Relaxed surfaces of ScSnBiO6 (Pnc2)

Miller indices refer to the conventional cell with roughly a = 5.3 Å, b = 4.8 Å, c = 17.3 Å. A slab's termination, or an adsorbate's site, needn't be the most stable one. Unless it was free, the lattice is the bulk crystal's, which may come from another functional.

A (113) slab (16 Bi, 96 O, 16 Sc and 16 Sn atoms), relaxed in r2SCAN+rVV10 with the first 60 atoms held:
144
Lattice="7.154 0 0 2.6588 20.337 0 0 0 26.5321" pbc="T T F"
O 6.436 3.515 11.015
O 2.609 10.279 11.025
O 5.85 17.051 10.984
Sn 6.848 0.261 11.505
Bi 1.329 3.635 11.495
Sc 2.965 7.068 11.522
Sn 4.6 10.429 11.505
Bi 6.236 13.803 11.495
Sc 7.871 17.237 11.522
O 3.377 3.151 11.603
O 6.592 9.933 11.585
O 2.738 16.672 11.597
O 1.238 1.535 11.885
O 4.521 8.341 11.899
O 7.808 15.103 11.902
Sc 3.271 1.004 11.964
Sn 4.906 4.433 11.988
Bi 6.542 7.827 11.991
Sc 8.177 11.172 11.964
Sn 2.659 14.601 11.988
Bi 4.294 17.995 11.991
O 5.304 1.171 12.474
O 1.409 7.975 12.492
O 4.663 14.748 12.476
O 6.316 5.862 12.636
O 2.445 12.685 12.631
O 5.737 19.43 12.673
O 3.496 5.651 12.977
O 6.756 12.445 13.019
O 2.851 19.246 12.969
O 1.128 3.918 13.546
O 4.388 10.697 13.513
O 7.657 17.495 13.54
O 5.414 3.723 13.863
O 1.542 10.472 13.878
O 4.814 17.283 13.883
O 3.165 1.642 14.046
O 2.58 15.177 14.016
O 6.492 8.406 14.057
Bi 5.212 1.761 14.527
Sn 1.329 8.556 14.536
Bi 2.965 11.93 14.527
Sn 6.236 18.724 14.536
O 7.26 1.278 14.635
Sc 6.848 5.195 14.554
O 3.321 8.06 14.617
O 6.621 14.799 14.628
Sc 4.6 15.363 14.554
O 1.25 6.467 14.931
O 4.537 13.23 14.933
O 7.779 19.998 14.917
Sn 1.635 2.559 15.02
Bi 3.271 5.953 15.023
Sc 4.906 9.298 14.995
Sn 6.542 12.728 15.02
Bi 8.177 16.122 15.023
Sc 2.659 19.467 14.995
O 5.292 6.101 15.524
O 8.546 12.875 15.508
O 4.692 19.634 15.506
O 3.872 14.47 7.504
O 4.585 1.052 7.571
O 7.717 7.703 7.575
O 1.636 0.778 7.79
O 4.798 7.41 7.773
O 8.093 14.236 7.767
O 2.557 5.313 7.925
O 6.03 12.165 7.88
O 9.206 18.929 7.913
O 2.691 11.756 8.343
O 6.595 4.948 8.448
Sc 6.26 8.692 8.403
O 6.015 18.479 8.389
Sn 2.996 1.969 8.549
Bi 4.502 5.57 8.506
Sn 7.856 12.381 8.508
Bi 2.42 15.475 8.503
Sc 3.939 19.299 8.456
O 4.482 3.427 8.653
O 7.768 10.23 8.738
Sc 4.455 12.966 8.737
O 3.932 17.005 8.674
Sn 1.027 6.269 8.839
Bi 7.667 19.828 8.84
Sc 6.513 2.856 8.994
Bi 2.591 9.697 9.032
Sn 5.886 16.521 9.036
O 7.943 16.595 9.33
O 1.425 3.03 9.416
O 4.641 9.852 9.351
O 2.477 7.711 9.61
O 5.739 14.579 9.583
O 6.419 0.985 9.676
O 3.549 0.683 10.006
O 6.77 7.48 9.983
O 2.913 14.218 10.048
O 4.391 5.775 10.545
O 7.705 12.578 10.512
O 3.812 19.367 10.506
O 1.52 5.586 10.78
O 4.863 12.317 10.786
O 8.126 19.117 10.803
O 3.017 4.006 15.729
O 6.329 10.82 15.698
O 2.442 17.591 15.737
O 7.352 3.79 15.993
O 3.482 10.592 16.015
O 6.71 17.362 16.001
O 4.984 2.131 16.516
O 8.249 8.876 16.496
O 4.338 15.709 16.531
O 2.106 1.846 16.883
O 5.358 8.606 16.902
O 8.676 15.378 16.882
O 6.434 13.301 17.06
O 3.258 6.555 17.17
O 9.721 20.111 17.228
Sn 5.273 6.684 17.469
Sc 8.457 13.474 17.53
Bi 4.704 20.201 17.513
Bi 6.79 10.105 17.669
Sn 2.896 16.895 17.661
Sc 3.461 3.327 17.795
O 6.733 19.632 17.787
O 7.196 6.201 17.871
O 3.328 12.909 17.866
Sn 5.476 0.854 18.007
Bi 7.152 4.025 18.038
Sn 3.327 10.79 18.012
Bi 4.856 14.379 18.019
Sc 6.671 17.416 18.04
Sc 1.68 7.726 18.065
O 8.45 11.441 18.078
O 4.533 18.16 18.125
O 5.112 4.664 18.158
O 5.237 11.102 18.58
O 8.503 17.709 18.566
O 1.878 4.192 18.692
O 2.989 9.023 18.729
O 6.381 15.491 18.746
O 6.883 2.124 18.763
O 3.972 1.771 18.92
O 7.258 8.677 18.988
O 3.358 15.431 19.006

A (010) slab (12 Bi, 72 O, 12 Sc and 12 Sn atoms), relaxed in r2SCAN+rVV10:
108
Lattice="5.2706 0 0 0 17.2999 0 0 0 34.0896" pbc="T T F"
O 1.58 16.941 7.437
O 4.344 0.672 7.57
Bi 2.661 0.857 8.639
Sc 0.028 16.487 8.563
O 3.532 16.594 9.728
O 0.928 14.945 9.795
O 0.93 0.541 9.866
O 3.539 2.299 9.89
O 0.993 3.397 9.929
O 3.554 13.743 9.875
Sn 0.014 1.992 10.953
Sc 2.53 3.798 10.969
Bi 5.168 13.548 11.05
Sn 2.59 15.339 10.954
O 4.338 3.48 12.088
O 1.667 13.783 12.072
O 1.698 2.31 12.189
O 1.762 5.274 12.248
O 4.37 12.021 12.249
O 4.265 15.031 12.154
O 4.403 0.656 12.272
O 4.27 6.393 12.305
O 1.751 16.624 12.309
O 1.642 10.888 12.387
Bi 0.016 4.836 13.31
Sc 2.609 12.396 13.311
Bi 2.658 0.956 13.4
Sc 0.004 16.333 13.407
Sn 2.741 6.591 13.556
Sn 0.116 10.696 13.55
O 0.908 0.629 14.549
O 0.965 6.446 14.461
O 3.613 10.877 14.489
O 3.543 16.689 14.543
O 3.633 5.127 14.618
O 0.954 12.188 14.627
O 0.896 3.537 14.719
O 3.584 8.067 14.657
O 0.931 9.248 14.724
O 3.51 13.77 14.725
O 0.9 15.057 14.735
O 3.553 2.269 14.751
Sn 0.006 1.943 15.802
Sn 2.618 15.372 15.785
Sc 2.623 3.87 15.861
Sc 0.038 7.629 15.861
Bi 2.671 9.595 15.868
Bi 5.236 13.494 15.865
O 1.706 2.276 16.945
O 4.292 15.062 16.942
O 4.359 3.443 16.959
O 1.768 8.016 16.956
O 4.423 9.274 16.96
O 1.692 13.877 16.984
O 4.423 0.624 17.129
O 1.692 5.227 17.106
O 4.292 6.412 17.147
O 1.706 10.926 17.144
O 4.359 12.093 17.13
O 1.768 16.666 17.134
Bi 2.671 0.945 18.222
Bi 5.236 4.844 18.225
Sc 2.623 12.52 18.228
Sc 0.038 16.279 18.228
Sn 2.618 6.722 18.304
Sn 0.006 10.593 18.288
O 3.553 10.919 19.338
O 0.931 0.598 19.365
O 3.51 5.12 19.364
O 0.9 6.407 19.355
O 0.896 12.187 19.37
O 3.584 16.717 19.432
O 0.954 3.538 19.462
O 3.543 8.039 19.547
O 0.908 9.279 19.54
O 3.633 13.776 19.472
O 3.613 2.227 19.6
O 0.965 15.096 19.628
Sn 0.116 2.046 20.539
Sn 2.741 15.241 20.533
Sc 0.004 7.683 20.683
Bi 2.658 9.606 20.689
Sc 2.609 3.746 20.779
Bi 0.016 13.486 20.78
O 1.642 2.238 21.703
O 4.37 3.371 21.84
O 1.751 7.975 21.78
O 4.403 9.306 21.817
O 1.762 13.924 21.841
O 4.27 15.043 21.784
O 4.265 6.381 21.935
O 1.698 10.96 21.901
O 1.667 5.133 22.017
O 4.338 12.13 22.001
Bi 5.168 4.898 23.04
Sn 2.59 6.689 23.136
Sn 0.014 10.642 23.136
Sc 2.53 12.448 23.121
O 3.554 5.093 24.215
O 0.93 9.191 24.224
O 3.539 10.949 24.2
O 0.993 12.047 24.161
O 0.928 6.295 24.295
O 3.532 7.944 24.362
Sc 0.028 7.837 25.527
Bi 2.661 9.506 25.451
O 4.344 9.322 26.52
O 1.58 8.291 26.653

A (013) slab (12 Bi, 72 O, 12 Sc and 12 Sn atoms), relaxed in r2SCAN+rVV10 with the first 36 atoms held:
108
Lattice="5.2706 0 0 0 22.5806 0 0 0 24.8239" pbc="T T F"
O 3.566 0.91 11.178
O 1.724 4.686 11.183
O 3.539 8.432 11.156
O 1.705 12.201 11.178
O 3.546 15.976 11.183
O 1.732 19.722 11.156
Bi 0 3.674 11.784
Sc 0 7.398 11.75
Sn 0 11.197 11.78
Bi 0 14.965 11.784
Sc 0 18.688 11.75
Sn 0 22.488 11.78
O 0.903 1.807 11.936
O 0.893 9.378 11.937
O 4.367 13.097 11.936
O 4.377 20.669 11.937
O 4.325 5.593 11.952
O 0.946 16.883 11.952
O 3.546 3.259 12.884
O 1.732 6.993 12.872
O 3.566 10.778 12.873
O 1.724 14.549 12.884
O 3.539 18.283 12.872
O 1.705 22.069 12.873
Sn 2.635 5.175 13.042
Bi 2.635 8.924 13.03
Sn 2.635 16.465 13.042
Bi 2.635 20.214 13.03
Sc 2.635 1.437 13.064
Sc 2.635 12.727 13.064
O 4.367 0.391 13.624
O 0.946 4.174 13.644
O 0.903 11.681 13.624
O 4.325 15.464 13.644
O 4.377 7.927 13.668
O 0.893 19.217 13.668
O 1.634 7.861 7.431
O 3.637 19.151 7.431
O 1.639 0.295 7.543
O 3.638 4.016 7.517
O 3.631 11.586 7.543
O 1.633 15.306 7.517
O 0.912 4.929 8.11
O 4.286 8.713 8.13
Sc 5.199 10.572 8.142
O 4.358 16.219 8.11
O 0.985 20.003 8.13
Sc 0.072 21.862 8.142
O 4.383 1.18 8.189
Sn 5.16 3.058 8.222
Bi 0.071 6.835 8.181
O 0.888 12.47 8.189
Sn 0.111 14.348 8.222
Bi 5.2 18.125 8.181
O 1.635 2.639 9.144
O 3.573 6.407 9.14
O 3.636 13.929 9.144
O 1.697 17.697 9.14
Sc 2.651 4.528 9.221
O 1.715 10.114 9.151
Sc 2.619 15.819 9.221
O 3.555 21.405 9.151
Bi 2.61 0.75 9.28
Sn 2.642 8.331 9.299
Bi 2.661 12.041 9.28
Sn 2.629 19.622 9.299
O 4.292 3.468 10.007
O 0.996 7.28 9.968
O 4.379 10.978 9.998
O 0.979 14.758 10.007
O 4.275 18.57 9.968
O 0.892 22.268 9.998
O 1.608 1.605 14.804
O 3.571 5.329 14.806
O 1.71 9.138 14.85
O 3.663 12.895 14.804
O 1.7 16.619 14.806
O 3.561 20.428 14.85
Sc 5.239 4.257 15.498
Sn 0.036 8.102 15.54
Sc 0.031 15.547 15.498
Sn 5.234 19.392 15.54
Bi 5.229 0.503 15.56
O 0.924 6.212 15.62
O 4.361 9.965 15.649
Bi 0.042 11.793 15.56
O 4.346 17.502 15.62
O 0.91 21.255 15.649
O 4.258 2.469 15.719
O 1.012 13.76 15.719
Sn 2.5 2.015 16.57
Bi 2.687 5.799 16.612
O 3.597 7.674 16.604
Sn 2.771 13.306 16.57
Bi 2.583 17.09 16.612
O 1.674 18.964 16.604
O 3.491 0.161 16.681
O 1.662 3.86 16.687
Sc 2.557 9.515 16.724
O 1.78 11.451 16.681
O 3.609 15.15 16.687
Sc 2.714 20.805 16.724
O 1.039 8.488 17.24
O 4.232 19.779 17.24
O 0.975 1.009 17.351
O 4.249 4.842 17.375
O 4.295 12.299 17.351
O 1.021 16.133 17.375

A (112) slab (16 Bi, 96 O, 16 Sc and 16 Sn atoms), relaxed in r2SCAN+rVV10 with the first 68 atoms held:
144
Lattice="7.154 0 0 -0.6121 18.7107 0 0 0 29.4442" pbc="T T F"
O 3.046 3.957 11.738
O 4.509 18.276 11.698
O 1.117 8.871 11.82
Sc 6.542 17.765 11.862
O 0.225 3.804 12.109
Sc 1.329 13.644 12.091
O 5.425 8.708 12.216
O 3.35 13.099 12.256
O 1.421 18.013 12.338
Bi 4.906 14.468 12.431
Bi -0.306 10.251 12.621
O 3.221 6.698 12.728
O 1.267 11.6 12.811
O 6.35 15.994 12.871
O 5.011 2.187 12.951
Sn 3.271 11.119 12.978
Sn 5.212 6.924 13.177
O 3.463 15.861 13.193
O 2.143 2.045 13.296
O 0.05 6.447 13.337
O 5.275 11.343 13.436
Sc 1.635 7.731 13.51
Sc 3.577 3.61 13.739
O 7.048 0.021 13.813
O 5.133 4.927 13.905
O 3.057 9.332 13.922
O 1.115 14.226 14.04
Bi 0 4.434 14.079
Bi 1.942 0.217 14.268
O 0.214 9.158 14.344
O 5.426 14.072 14.413
O 2.021 4.661 14.549
O 3.377 18.468 14.453
Sn 5.519 1.085 14.626
Sn -0.306 15.6 14.825
O 3.192 12.016 14.886
O 6.929 2.6 15.033
O 1.238 16.919 14.994
O 5 7.513 15.115
Sc 3.271 16.407 15.157
O 4.108 2.447 15.404
Sc 5.212 12.286 15.386
O 2.154 7.35 15.512
O 0.079 11.741 15.551
O 5.304 16.655 15.633
Bi 1.635 13.111 15.726
Bi 3.577 8.894 15.916
O -0.05 5.34 16.023
O 5.15 10.243 16.106
O 1.74 0.83 16.246
O 3.079 14.636 16.166
Sn 0 9.761 16.273
Sn 1.942 5.566 16.472
O 0.192 14.504 16.488
O 6.026 0.688 16.591
O 3.933 5.089 16.632
O 2.004 9.985 16.731
Sc 5.519 6.373 16.805
Sc 0.306 2.252 17.034
O 3.165 17.374 17.109
O 1.862 3.569 17.2
O -0.214 7.974 17.217
O 4.999 12.868 17.335
Bi 3.883 3.077 17.374
O 4.097 7.8 17.639
Bi 5.212 17.57 17.563
O 2.155 12.715 17.708
O 0.106 17.111 17.748
O 0.611 16.926 7.485
O 4.921 16.804 7.787
O 1.235 0.697 8.246
O 2.64 14.658 8.266
Sn 6.258 18.127 8.381
O 4.461 10.239 8.585
Sc 3.111 0.296 8.701
Sc 4.519 15.122 8.747
O 6.596 14.295 8.791
O 5.271 0.637 8.938
O 1.524 10.063 8.852
Bi 1.088 15.676 9.042
O 6.609 8.026 9.32
O 4.521 12.922 9.341
Bi 3.006 11.399 9.398
O 2.533 17.288 9.59
O 1.14 3.582 9.714
O 3.286 7.728 9.833
Sn 6.477 12.504 9.778
Sn 1.288 8.355 9.881
O 1.383 12.634 10.039
O -0.348 17.038 10.002
O 5.346 3.432 10.062
Sc 5.045 8.97 10.059
O 3.141 1.378 10.421
Sc 6.833 4.739 10.375
O 1.226 6.269 10.444
O 6.335 10.684 10.612
O 4.403 15.555 10.737
Bi 5.229 1.597 10.907
Bi 3.206 5.818 10.851
O 0.117 1.069 11.106
O 5.252 6.062 11.145
O 3.5 10.413 11.127
O 1.583 15.36 11.083
Sn 1.618 2.441 11.272
Sn 2.958 16.938 11.54
O 6.464 13.367 11.61
O 5.925 3.298 17.832
Sn 1.628 18.455 17.881
O -0.071 10.641 18.216
Sn 3.584 14.237 18.174
O 5.155 15.553 18.329
O 3.636 1.297 18.36
O 1.711 6.202 18.356
Sc 1.967 10.917 18.629
Sc 0.036 14.981 18.605
O 0.811 1.133 18.676
O 5.982 6.007 18.814
Bi 5.51 11.835 19.016
O 3.968 10.362 19.052
O 2.07 15.269 19.081
Bi 0.265 7.617 19.294
O 3.876 4.029 19.391
O 5.013 18.335 19.447
O 1.92 8.99 19.506
O -0.161 13.126 19.501
Sn 3.95 8.323 19.562
Sn 5.89 4.188 19.655
O 3.938 12.978 19.766
O 2.101 18.136 19.797
Sc 2.291 5.302 20.083
O 5.867 8.723 20.069
O 0.655 3.807 20.162
Sc 4.064 0.959 20.475
Bi 0.612 1.672 20.648
O 3.601 6.698 20.565
O -0.063 16.034 20.606
O 5.724 2.328 20.674
O 0.762 6.448 20.85
Bi 2.244 16.418 20.917
O 4.23 15.651 20.964
Sn 5.503 17.235 21.077
O 2.492 1.95 21.27
O -0.357 18.673 21.724
O 3.831 18.171 21.801

A (112) slab (16 Bi, 96 O, 16 Sc and 16 Sn atoms), relaxed in r2SCAN+rVV10 with the first 68 atoms held:
144
Lattice="7.154 0 0 -0.6121 18.7107 0 0 0 29.4442" pbc="T T F"
O 3.046 3.957 11.738
O 4.509 18.276 11.698
O 1.117 8.871 11.82
Sc 6.542 17.765 11.862
O 0.225 3.804 12.109
Sc 1.329 13.644 12.091
O 5.425 8.708 12.216
O 3.35 13.099 12.256
O 1.421 18.013 12.338
Bi 4.906 14.468 12.431
Bi -0.306 10.251 12.621
O 3.221 6.698 12.728
O 1.267 11.6 12.811
O 6.35 15.994 12.871
O 5.011 2.187 12.951
Sn 3.271 11.119 12.978
Sn 5.212 6.924 13.177
O 3.463 15.861 13.193
O 2.143 2.045 13.296
O 0.05 6.447 13.337
O 5.275 11.343 13.436
Sc 1.635 7.731 13.51
Sc 3.577 3.61 13.739
O 7.048 0.021 13.813
O 5.133 4.927 13.905
O 3.057 9.332 13.922
O 1.115 14.226 14.04
Bi 0 4.434 14.079
Bi 1.942 0.217 14.268
O 0.214 9.158 14.344
O 5.426 14.072 14.413
O 2.021 4.661 14.549
O 3.377 18.468 14.453
Sn 5.519 1.085 14.626
Sn -0.306 15.6 14.825
O 3.192 12.016 14.886
O 6.929 2.6 15.033
O 1.238 16.919 14.994
O 5 7.513 15.115
Sc 3.271 16.407 15.157
O 4.108 2.447 15.404
Sc 5.212 12.286 15.386
O 2.154 7.35 15.512
O 0.079 11.741 15.551
O 5.304 16.655 15.633
Bi 1.635 13.111 15.726
Bi 3.577 8.894 15.916
O -0.05 5.34 16.023
O 5.15 10.243 16.106
O 1.74 0.83 16.246
O 3.079 14.636 16.166
Sn 0 9.761 16.273
Sn 1.942 5.566 16.472
O 0.192 14.504 16.488
O 6.026 0.688 16.591
O 3.933 5.089 16.632
O 2.004 9.985 16.731
Sc 5.519 6.373 16.805
Sc 0.306 2.252 17.034
O 3.165 17.374 17.109
O 1.862 3.569 17.2
O -0.214 7.974 17.217
O 4.999 12.868 17.335
Bi 3.883 3.077 17.374
O 4.097 7.8 17.639
Bi 5.212 17.57 17.563
O 2.155 12.715 17.708
O 0.106 17.111 17.748
O 0.588 16.904 7.476
O 4.912 16.804 7.79
O 1.241 0.682 8.235
O 2.638 14.657 8.265
Sn 6.256 18.123 8.38
O 4.461 10.239 8.586
Sc 3.117 0.301 8.704
Sc 4.517 15.118 8.748
O 6.594 14.292 8.792
O 5.275 0.637 8.939
O 1.525 10.061 8.851
Bi 1.085 15.674 9.042
O 6.609 8.025 9.321
O 4.519 12.921 9.342
Bi 3.005 11.398 9.398
O 2.528 17.29 9.587
O 1.14 3.579 9.715
O 3.286 7.727 9.833
Sn 6.475 12.503 9.778
Sn 1.287 8.354 9.881
O 1.382 12.633 10.039
O -0.349 17.037 10.001
O 5.345 3.432 10.062
Sc 5.044 8.969 10.059
O 3.142 1.38 10.422
Sc 6.834 4.739 10.375
O 1.227 6.268 10.443
O 6.335 10.683 10.612
O 4.401 15.554 10.736
Bi 5.231 1.598 10.909
Bi 3.207 5.817 10.851
O 0.119 1.069 11.104
O 5.253 6.062 11.145
O 3.5 10.412 11.127
O 1.582 15.36 11.083
Sn 1.618 2.44 11.275
Sn 2.957 16.938 11.54
O 6.464 13.366 11.61
O 5.927 3.305 17.824
Sn 1.636 18.455 17.9
O -0.081 10.633 18.212
Sn 3.57 14.244 18.171
O 5.133 15.552 18.313
O 3.644 1.302 18.358
O 1.713 6.206 18.356
Sc 1.944 10.924 18.628
Sc 0.003 14.976 18.601
O 0.836 1.143 18.68
O 5.988 6.012 18.823
Bi 5.505 11.842 19.02
O 3.957 10.38 19.068
O 2.036 15.241 19.083
Bi 0.268 7.622 19.29
O 3.889 4.041 19.39
O 5.033 18.365 19.431
O 1.918 8.996 19.503
O -0.139 13.095 19.502
Sn 5.904 4.183 19.65
Sn 3.949 8.338 19.558
O 3.957 13.017 19.777
O 2.155 18.113 19.818
O 0.675 3.827 20.145
Sc 2.3 5.296 20.075
O 5.867 8.725 20.067
Sc 4.091 0.962 20.488
O -0.147 16.01 20.54
O 3.595 6.715 20.569
Bi 0.65 1.685 20.653
O 5.761 2.341 20.674
O 0.79 6.471 20.857
Bi 2.128 16.362 20.921
O 4.187 15.762 20.998
Sn 5.519 17.281 21.072
O 2.523 1.996 21.267
O -0.225 18.637 21.665
O 3.997 18.325 21.862

A (012) slab (12 Bi, 72 O, 12 Sc and 12 Sn atoms), relaxed in r2SCAN+rVV10 with the first 40 atoms held:
108
Lattice="5.2706 0 0 0 19.8213 0 0 0 27.4279" pbc="T T F"
Bi 2.635 0.846 11.466
O 4.367 3.666 11.534
O 4.367 13.471 11.722
O 3.539 18.74 11.672
O 3.539 8.742 11.828
Sn 0 11.575 11.924
Sn 2.635 16.986 12.179
O 0.893 19.807 12.279
O 0.893 9.818 12.419
O 1.724 15.075 12.382
O 1.724 5.067 12.555
Sc 0 7.837 12.605
Sc 2.635 13.318 12.899
O 4.325 16.116 12.957
O 4.325 6.102 13.141
O 3.566 11.368 13.076
O 3.566 1.357 13.256
Bi 0 4.186 13.334
Bi 2.635 9.576 13.577
O 0.903 12.396 13.645
O 0.903 2.379 13.833
O 1.732 7.649 13.783
O 1.732 17.473 13.939
Sn 0 0.484 14.035
Sn 2.635 5.895 14.29
O 4.377 8.715 14.39
O 3.546 3.984 14.493
O 4.377 18.548 14.53
O 3.546 13.797 14.666
Sc 0 16.568 14.716
Sc 2.635 2.227 15.01
O 0.946 5.024 15.068
O 1.705 0.277 15.187
O 0.946 14.832 15.252
O 1.705 10.087 15.367
Bi 0 12.916 15.445
Bi 2.635 18.306 15.688
O 4.367 1.304 15.756
O 4.367 11.11 15.944
O 3.539 16.379 15.894
O 3.989 15.013 7.113
O 3.112 1.299 7.391
O 3.931 11.668 7.754
O 2.171 17.502 7.799
Sn 4.924 13.538 7.962
O 1.11 12.16 8.063
Sn 2.902 19.229 8.216
O 1.297 8.326 8.282
O 2.744 2.249 8.402
Sc 0.094 10.137 8.536
Sc 2.734 15.768 8.521
O 3.767 3.222 8.562
O 4.693 18.678 8.63
Bi 5.17 6.746 8.809
O 4.052 8.667 8.834
O 0.856 14.795 9.223
Bi 2.674 11.977 9.449
O 3.481 13.839 9.362
O 0.939 4.549 9.506
O 1.742 0.041 9.732
O 1.711 10.22 9.85
Sn 0.029 2.83 9.939
O 3.28 6.394 10.042
Sn 2.478 8.311 10.015
O 4.439 11.067 10.214
O 4.407 1.073 10.34
O 3.624 16.3 10.374
Sc 0.009 18.871 10.445
Sc 2.547 4.695 10.723
O 0.762 7.382 10.746
O 1.773 2.635 10.979
O 1.007 17.158 10.976
Bi 0.015 15.262 11.117
O 1.657 12.548 11.207
O 3.502 6.402 16.032
Sn 0.015 9.185 16.076
Sn 2.673 14.649 16.376
O 0.914 17.412 16.542
O 0.896 7.442 16.593
O 1.619 2.696 16.707
Sc 5.194 5.545 16.875
O 1.567 12.81 16.906
Sc 2.742 10.985 17.196
O 4.262 13.64 17.17
O 3.639 9.066 17.253
O 4.25 3.76 17.466
O 3.562 18.776 17.472
Bi 5.209 1.814 17.634
Bi 2.629 7.277 17.77
O 1.618 5.325 18.133
O 1.036 9.883 18.07
O 0.821 19.805 18.174
Sn 2.47 3.508 18.344
O 2.094 15.17 18.28
Sn 0.013 17.871 18.295
Sc 0.399 14.103 18.523
O 4.217 6.429 18.619
O 3.47 1.609 18.806
O 4.73 15.944 18.8
O 1.47 8.803 18.973
O 3.416 11.348 18.992
Sc 2.662 19.56 19.117
O 0.978 2.608 19.311
O 1.59 17.803 19.529
Bi 5.129 10.852 19.899
O 0.471 12.797 19.939
O 4.046 18.258 19.926
Bi 2.988 16.295 19.989

A (013) slab (20 Bi, 120 O, 20 Sc and 20 Sn atoms), relaxed in r2SCAN+rVV10 with the first 72 atoms held:
180
Lattice="5.2706 0 0 0 22.5806 0 0 0 32.2361" pbc="T T F"
O 3.546 3.259 12.884
O 1.732 6.993 12.872
O 3.566 10.778 12.873
O 1.724 14.549 12.884
O 3.539 18.283 12.872
O 1.705 22.069 12.873
Sn 2.635 5.175 13.042
Bi 2.635 8.924 13.03
Sn 2.635 16.465 13.042
Bi 2.635 20.214 13.03
Sc 2.635 1.437 13.064
Sc 2.635 12.727 13.064
O 4.367 0.391 13.624
O 0.946 4.174 13.644
O 0.903 11.681 13.624
O 4.325 15.464 13.644
O 4.377 7.927 13.668
O 0.893 19.217 13.668
O 1.724 1.577 14.889
O 3.539 5.323 14.862
O 1.705 9.092 14.884
O 3.546 12.867 14.889
O 1.732 16.614 14.862
O 3.566 20.382 14.884
Bi 0 0.565 15.49
Sc 0 4.289 15.456
Sn 0 8.088 15.486
Bi 0 11.856 15.49
Sc 0 15.579 15.456
Sn 0 19.379 15.486
O 0.893 6.269 15.643
O 4.367 9.988 15.642
O 4.377 17.56 15.643
O 0.903 21.278 15.642
O 4.325 2.484 15.658
O 0.946 13.775 15.658
O 3.546 0.15 16.59
O 1.732 3.884 16.578
O 3.566 7.669 16.579
O 1.724 11.441 16.59
O 3.539 15.174 16.578
O 1.705 18.96 16.579
Sn 2.635 2.066 16.748
Bi 2.635 5.815 16.736
Sn 2.635 13.356 16.748
Bi 2.635 17.105 16.736
Sc 2.635 9.618 16.77
Sc 2.635 20.908 16.77
O 0.903 8.572 17.33
O 4.367 19.863 17.33
O 0.946 1.065 17.35
O 4.377 4.818 17.374
O 4.325 12.355 17.35
O 0.893 16.108 17.374
O 3.539 2.214 18.568
O 1.705 5.983 18.59
O 3.546 9.758 18.596
O 1.732 13.505 18.568
O 3.566 17.273 18.59
O 1.724 21.048 18.596
Sc 0 1.18 19.162
Sn 0 4.979 19.192
Bi 0 8.747 19.196
Sc 0 12.47 19.162
Sn 0 16.27 19.192
Bi 0 20.037 19.196
O 0.893 3.16 19.349
O 4.367 6.879 19.349
O 4.377 14.451 19.349
O 0.903 18.169 19.349
O 0.946 10.666 19.364
O 4.325 21.956 19.364
O 1.627 7.794 7.431
O 3.644 19.084 7.431
O 1.62 0.237 7.526
O 3.641 3.948 7.516
O 3.651 11.527 7.526
O 1.63 15.238 7.516
O 0.905 4.882 8.113
O 4.286 8.66 8.127
O 4.365 16.172 8.113
O 0.985 19.95 8.127
O 4.375 1.131 8.191
Sn 5.158 3.004 8.243
Bi 0.064 6.782 8.2
Sc 5.213 10.514 8.153
O 0.896 12.421 8.191
Sn 0.113 14.294 8.243
Bi 5.206 18.073 8.2
Sc 0.058 21.804 8.153
O 1.639 2.584 9.139
O 3.555 6.352 9.132
O 1.731 10.063 9.136
O 3.632 13.875 9.139
O 1.715 17.642 9.132
O 3.54 21.353 9.136
Sc 2.655 4.469 9.202
Sc 2.616 15.759 9.202
Bi 2.591 0.692 9.254
Sn 2.633 8.271 9.282
Bi 2.68 11.982 9.254
Sn 2.638 19.562 9.282
O 4.315 3.462 10.031
O 0.972 7.259 9.987
O 4.405 10.951 10.009
O 0.955 14.753 10.031
O 4.298 18.549 9.987
O 0.866 22.242 10.009
O 3.519 0.873 11.13
O 3.527 8.399 11.123
O 1.752 12.164 11.13
O 1.744 19.69 11.123
O 1.739 4.665 11.153
O 3.532 15.955 11.153
Bi 0.021 3.688 11.816
Sc 5.26 7.404 11.787
Sn 0.024 11.202 11.794
Bi 5.25 14.978 11.816
Sc 0.011 18.695 11.787
Sn 5.247 22.493 11.794
O 0.891 1.794 11.945
O 4.38 13.084 11.945
O 4.337 5.607 11.98
O 0.893 9.375 11.952
O 0.934 16.897 11.98
O 4.377 20.665 11.952
O 1.741 0.781 20.278
O 3.566 4.566 20.258
O 1.739 8.325 20.279
O 3.529 12.071 20.278
O 1.704 15.856 20.258
O 3.531 19.615 20.279
Bi 2.664 2.705 20.435
Sc 2.628 6.491 20.448
Sn 2.653 10.239 20.416
Bi 2.607 13.995 20.435
Sc 2.643 17.782 20.448
Sn 2.617 21.53 20.416
O 4.415 1.728 21.12
O 0.898 5.496 21.085
O 4.352 9.277 21.076
O 0.855 13.019 21.12
O 4.373 16.787 21.085
O 0.918 20.568 21.076
O 3.639 6.694 22.206
O 1.721 10.411 22.192
O 1.631 17.984 22.206
O 3.55 21.701 22.192
O 1.736 2.942 22.254
O 3.535 14.232 22.254
Sc 0.039 9.385 22.934
Sc 5.232 20.676 22.934
O 0.916 0.044 23.047
Sn 0.049 1.939 22.974
Bi 0.032 5.63 22.994
O 4.355 11.335 23.047
Sn 5.221 13.229 22.974
Bi 5.238 16.92 22.994
O 4.368 3.795 23.07
O 0.995 7.592 23.145
O 0.903 15.085 23.07
O 4.275 18.882 23.145
O 3.599 1.499 24.02
Sn 2.761 7.136 23.971
Bi 2.579 10.917 24.001
O 1.672 12.789 24.02
Sn 2.51 18.426 23.971
Bi 2.691 22.207 24.001
Sc 2.566 3.351 24.133
O 1.774 5.282 24.105
O 3.602 8.977 24.095
Sc 2.705 14.642 24.133
O 3.496 16.572 24.105
O 1.669 20.267 24.095
O 1.046 2.335 24.665
O 4.224 13.626 24.665
O 4.284 6.14 24.772
O 1.022 9.97 24.781
O 0.987 17.431 24.772
O 4.248 21.26 24.781
